Relaxed structures: V3SiC

Films of V3SiC with (110) faces were cut to different thicknesses. Each has the bulk's composition, and bare surfaces. Indices refer to the conventional cell of the ordered crystal (Cmcm). The in-plane lattice was held at the bulk's, and all atoms relaxed.

V3SiC (Cmcm), relaxed in r2SCAN+rVV10:
{"group": "Cmcm", "cell": {"a": 3.041, "b": 9.668, "c": 7.749}, "sites": [["C", "4a", 0, 0, 0], ["Si", "4c", 0, 0.2534, 0.25], ["V", "4c", 0, 0.0475, 0.75], ["V", "8f", 0, 0.3655, 0.5498]]}

The (110) surface of V3SiC (Cmcm), 5.8 Å film, relaxed in r2SCAN:
20
Lattice="7.7594 0 0 0 5.0801 0 0 0 17.9949" pbc="T T F"
Si 1.94 3.343 6.509
V 4.164 4.309 6.7
V 7.475 4.309 6.7
C 0.024 0.923 7.496
C 3.856 0.923 7.496
V 5.82 1.238 7.617
V 1.94 0.386 7.79
Si 5.82 3.648 8.223
V 0.425 2.625 8.439
V 3.454 2.625 8.439
V 4.305 0.086 9.556
V 7.334 0.086 9.556
Si 1.94 4.143 9.772
V 5.82 2.326 10.205
V 1.94 1.474 10.378
C 3.904 1.789 10.498
C 7.735 1.789 10.498
V 0.284 3.483 11.294
V 3.595 3.483 11.294
Si 5.82 4.448 11.486

The (110) surface of V3SiC (Cmcm), 5.8 Å film, relaxed in PBEsol:
20
Lattice="7.736 0 0 0 5.0621 0 0 0 17.9949" pbc="T T F"
Si 1.934 3.261 6.596
V 4.152 4.294 6.717
V 7.452 4.294 6.717
C 0.023 0.929 7.486
C 3.845 0.929 7.486
V 5.802 1.233 7.625
V 1.934 0.407 7.789
Si 5.802 3.636 8.239
V 0.403 2.604 8.476
V 3.465 2.604 8.476
V 4.271 0.098 9.519
V 7.333 0.098 9.519
Si 1.934 4.128 9.756
V 5.802 2.295 10.205
V 1.934 1.469 10.37
C 3.891 1.773 10.509
C 7.713 1.773 10.509
V 0.284 3.47 11.278
V 3.584 3.47 11.278
Si 5.802 4.503 11.399

The (110) surface of V3SiC (Cmcm), 5.8 Å film, relaxed in r2SCAN+rVV10:
20
Lattice="7.7489 0 0 0 5.0681 0 0 0 17.9949" pbc="T T F"
Si 1.937 3.323 6.516
V 4.162 4.295 6.697
V 7.461 4.295 6.697
C 0.024 0.921 7.493
C 3.85 0.921 7.493
V 5.812 1.236 7.615
V 1.937 0.385 7.789
Si 5.812 3.64 8.226
V 0.424 2.619 8.444
V 3.451 2.619 8.444
V 4.298 0.086 9.551
V 7.325 0.086 9.551
Si 1.937 4.133 9.769
V 5.812 2.32 10.206
V 1.937 1.469 10.38
C 3.899 1.784 10.502
C 7.725 1.784 10.502
V 0.288 3.478 11.298
V 3.587 3.478 11.298
Si 5.812 4.451 11.479

The (110) surface of V3SiC (Cmcm), 8.6 Å film, relaxed in r2SCAN:
30
Lattice="7.7594 0 0 0 5.0801 0 0 0 20.8776" pbc="T T F"
Si 1.94 3.327 6.532
V 4.179 4.292 6.686
V 7.46 4.292 6.686
C 0.037 0.924 7.461
C 3.843 0.924 7.461
V 5.82 1.185 7.591
V 1.94 0.374 7.776
Si 5.82 3.602 8.256
V 0.407 2.615 8.472
V 3.472 2.615 8.472
V 4.253 0.128 9.434
V 7.386 0.128 9.434
Si 1.94 4.107 9.725
V 5.82 2.272 10.296
C 0 1.808 10.439
C 3.88 1.808 10.439
V 1.94 1.344 10.581
Si 5.82 4.588 11.153
V 0.373 3.487 11.444
V 3.507 3.487 11.444
V 4.287 1 12.406
V 7.352 1 12.406
Si 1.94 0.014 12.621
V 5.82 3.241 13.102
V 1.94 2.43 13.287
C 3.917 2.691 13.416
C 7.722 2.691 13.416
V 0.3 4.404 14.191
V 3.58 4.404 14.191
Si 5.82 0.288 14.346

The (110) surface of V3SiC (Cmcm), 8.6 Å film, relaxed in PBEsol:
30
Lattice="7.736 0 0 0 5.0621 0 0 0 20.8776" pbc="T T F"
Si 1.934 3.273 6.624
V 4.166 4.292 6.705
V 7.438 4.292 6.705
C 0.041 0.936 7.47
C 3.827 0.936 7.47
V 5.802 1.186 7.608
V 1.934 0.384 7.805
Si 5.802 3.6 8.267
V 0.393 2.601 8.518
V 3.475 2.601 8.518
V 4.228 0.133 9.427
V 7.376 0.133 9.427
Si 1.934 4.088 9.742
V 5.802 2.256 10.292
C 0 1.801 10.439
C 3.868 1.801 10.439
V 1.934 1.347 10.585
Si 5.802 4.577 11.136
V 0.36 3.469 11.45
V 3.508 3.469 11.45
V 4.261 1.002 12.359
V 7.343 1.002 12.359
Si 1.934 0.003 12.61
V 5.802 3.218 13.073
V 1.934 2.417 13.27
C 3.909 2.667 13.408
C 7.695 2.667 13.408
V 0.298 4.372 14.172
V 3.57 4.372 14.172
Si 5.802 0.329 14.254

The (110) surface of V3SiC (Cmcm), 8.6 Å film, relaxed in r2SCAN+rVV10:
30
Lattice="7.7489 0 0 0 5.0681 0 0 0 20.8776" pbc="T T F"
Si 1.937 3.311 6.539
V 4.179 4.276 6.686
V 7.444 4.276 6.686
C 0.036 0.92 7.463
C 3.838 0.92 7.463
V 5.812 1.191 7.583
V 1.937 0.372 7.778
Si 5.812 3.593 8.262
V 0.408 2.608 8.479
V 3.466 2.608 8.479
V 4.246 0.125 9.434
V 7.377 0.125 9.434
Si 1.937 4.097 9.727
V 5.812 2.263 10.299
C 0 1.803 10.439
C 3.874 1.803 10.439
V 1.937 1.344 10.579
Si 5.812 4.578 11.151
V 0.372 3.482 11.443
V 3.503 3.482 11.443
V 4.283 0.999 12.399
V 7.341 0.999 12.399
Si 1.937 0.013 12.615
V 5.812 3.235 13.099
V 1.937 2.416 13.294
C 3.91 2.687 13.414
C 7.713 2.687 13.414
V 0.305 4.398 14.191
V 3.57 4.398 14.191
Si 5.812 0.296 14.338

The (110) surface of V3SiC (Cmcm), 11.5 Å film, relaxed in r2SCAN:
40
Lattice="7.7594 0 0 0 5.0801 0 0 0 23.7602" pbc="T T F"
Si 1.94 3.324 6.52
V 4.183 4.297 6.672
V 7.457 4.297 6.672
C 0.039 0.92 7.462
C 3.841 0.92 7.462
V 5.82 1.189 7.565
V 1.94 0.361 7.766
Si 5.82 3.596 8.236
V 0.416 2.608 8.466
V 3.463 2.608 8.466
V 4.27 0.117 9.426
V 7.369 0.117 9.426
Si 1.94 4.108 9.728
V 5.82 2.277 10.283
C 3.881 1.813 10.415
C 7.758 1.813 10.415
V 1.94 1.385 10.545
Si 5.82 4.54 11.197
V 0.374 3.49 11.475
V 3.506 3.49 11.475
V 4.253 1.03 12.285
V 7.386 1.03 12.285
Si 1.94 5.059 12.563
V 5.82 3.134 13.215
C 0.001 2.706 13.345
C 3.878 2.706 13.345
V 1.94 2.242 13.477
Si 5.82 0.411 14.032
V 0.391 4.402 14.335
V 3.489 4.402 14.335
V 4.296 1.911 15.294
V 7.343 1.911 15.294
Si 1.94 0.923 15.524
V 5.82 4.158 15.994
V 1.94 3.33 16.195
C 3.919 3.6 16.299
C 7.721 3.6 16.299
V 0.303 0.222 17.088
V 3.577 0.222 17.088
Si 5.82 1.195 17.24

The (110) surface of V3SiC (Cmcm), 11.5 Å film, relaxed in PBEsol:
40
Lattice="7.736 0 0 0 5.0621 0 0 0 23.7602" pbc="T T F"
Si 1.934 3.277 6.624
V 4.169 4.307 6.704
V 7.435 4.307 6.704
C 0.044 0.939 7.481
C 3.824 0.939 7.481
V 5.802 1.188 7.608
V 1.934 0.376 7.81
Si 5.802 3.599 8.261
V 0.403 2.602 8.524
V 3.465 2.602 8.524
V 4.24 0.129 9.433
V 7.364 0.129 9.433
Si 1.934 4.092 9.759
V 5.802 2.264 10.296
C 0.001 1.814 10.426
C 3.867 1.814 10.426
V 1.934 1.384 10.568
Si 5.802 4.537 11.189
V 0.359 3.476 11.49
V 3.509 3.476 11.49
V 4.227 1.027 12.27
V 7.377 1.027 12.27
Si 1.934 5.028 12.571
V 5.802 3.119 13.192
C -0.001 2.689 13.335
C 3.869 2.689 13.335
V 1.934 2.239 13.464
Si 5.802 0.411 14.002
V 0.372 4.374 14.328
V 3.496 4.374 14.328
V 4.271 1.901 15.236
V 7.334 1.901 15.236
Si 1.934 0.904 15.499
V 5.802 4.127 15.951
V 1.934 3.315 16.152
C 3.912 3.564 16.279
C 7.692 3.564 16.279
V 0.301 0.196 17.057
V 3.567 0.196 17.057
Si 5.802 1.226 17.136

The (110) surface of V3SiC (Cmcm), 11.5 Å film, relaxed in r2SCAN+rVV10:
40
Lattice="7.7489 0 0 0 5.0681 0 0 0 23.7602" pbc="T T F"
Si 1.937 3.306 6.53
V 4.181 4.282 6.674
V 7.442 4.282 6.674
C 0.038 0.915 7.465
C 3.836 0.915 7.465
V 5.812 1.192 7.563
V 1.937 0.357 7.772
Si 5.812 3.587 8.243
V 0.416 2.601 8.475
V 3.458 2.601 8.475
V 4.264 0.113 9.428
V 7.359 0.113 9.428
Si 1.937 4.096 9.733
V 5.812 2.271 10.286
C 3.876 1.808 10.417
C 7.748 1.808 10.417
V 1.937 1.381 10.547
Si 5.812 4.53 11.198
V 0.372 3.483 11.477
V 3.503 3.483 11.477
V 4.246 1.025 12.283
V 7.377 1.025 12.283
Si 1.937 5.047 12.562
V 5.812 3.128 13.213
C 0.001 2.701 13.343
C 3.873 2.701 13.343
V 1.937 2.237 13.474
Si 5.812 0.412 14.027
V 0.39 4.395 14.333
V 3.485 4.395 14.333
V 4.291 1.908 15.285
V 7.333 1.908 15.285
Si 1.937 0.921 15.518
V 5.812 4.151 15.988
V 1.937 3.316 16.198
C 3.913 3.593 16.295
C 7.711 3.593 16.295
V 0.306 0.227 17.086
V 3.568 0.227 17.086
Si 5.812 1.203 17.23
